Relaxed point defects in Hf3Nb4C5 (P-1)

Each is one defect in a periodic cell, named by the atoms that it adds and removes. Nearby atoms may have rearranged, and its site needn't be the most stable one. Unless it was free, the lattice is the bulk crystal's, which may come from another functional.

One C vacancy (C29Hf18Nb24), relaxed in r2SCAN:
71
Lattice="-5.3822 -6.6008 5.433 -5.6988 6.4729 -5.4627 8.32 -9.7127 -5.3004" pbc="T T T"
Nb 1.709 -5.169 -8.488
C -0.065 -6.532 -8.039
C 0.857 -3.558 -7.312
Hf -0.97 -4.797 -6.933
Hf -1.915 0.621 -6.931
Nb -0.177 -1.873 -6.275
Nb 0.85 -7.309 -6.247
C -1.923 -3.092 -5.782
C -2.918 2.366 -5.839
C -0.938 -8.489 -5.733
C 4.585 -8.458 -5.731
Hf -3.726 -4.402 -5.372
Hf 1.82 -4.346 -5.37
Hf -2.756 -9.841 -5.329
C -0.986 -0.216 -4.991
Nb -2.735 -1.447 -4.499
Nb -3.724 4.001 -4.535
Nb -1.844 -6.93 -4.416
Nb 3.758 -6.809 -4.443
Hf -1.988 1.516 -3.896
Hf -0.027 -9.35 -3.811
Hf 5.514 -9.292 -3.793
Hf -1.001 -3.906 -3.842
C -3.776 0.254 -3.47
C -1.817 -10.619 -3.364
C -2.791 -5.176 -3.419
C 2.742 -5.117 -3.416
C 3.729 -10.544 -3.349
Nb -5.621 -0.879 -3.158
Nb 1.874 -11.701 -3.052
Nb -4.644 -6.332 -3.12
Nb 0.925 -6.304 -3.055
Nb -0.072 -0.811 -3.142
C -1.858 -2.214 -2.698
C 0.091 -13.073 -2.6
C -0.892 -7.642 -2.634
C 4.656 -7.571 -2.636
Nb -4.634 1.86 -2.285
Nb -2.678 -9.013 -2.193
Nb 2.843 -8.915 -2.164
Nb -3.663 -3.584 -2.243
Nb 1.864 -3.528 -2.24
C -6.489 0.732 -1.959
C -0.94 0.784 -1.957
C 1.015 -10.097 -1.87
C -5.505 -4.719 -1.926
C 0.029 -4.662 -1.911
Hf -1.758 -5.913 -1.494
Hf -8.276 -0.531 -1.535
Hf -2.726 -0.484 -1.534
Hf -0.775 -11.352 -1.435
Nb -6.55 -3.019 -0.902
Nb -0.991 -2.959 -0.889
Nb 0.955 -13.835 -0.789
Nb -0.022 -8.397 -0.839
C -2.756 -4.177 -0.389
C -1.788 -9.619 -0.332
Hf -4.565 -5.496 0.027
Hf 0.977 -5.442 0.027
Hf -5.521 -0.091 -0.008
C -7.351 -1.386 0.397
C -1.804 -1.323 0.414
C 0.148 -12.198 0.501
C -0.833 -6.76 0.459
Nb -3.558 -2.55 0.907
Nb -2.59 -7.978 0.956
Hf -0.846 -10.462 1.6
Hf -1.831 -5.017 1.553
C -3.619 -6.27 1.987
C -1.721 -8.736 2.759
Nb -4.47 -4.652 3.192
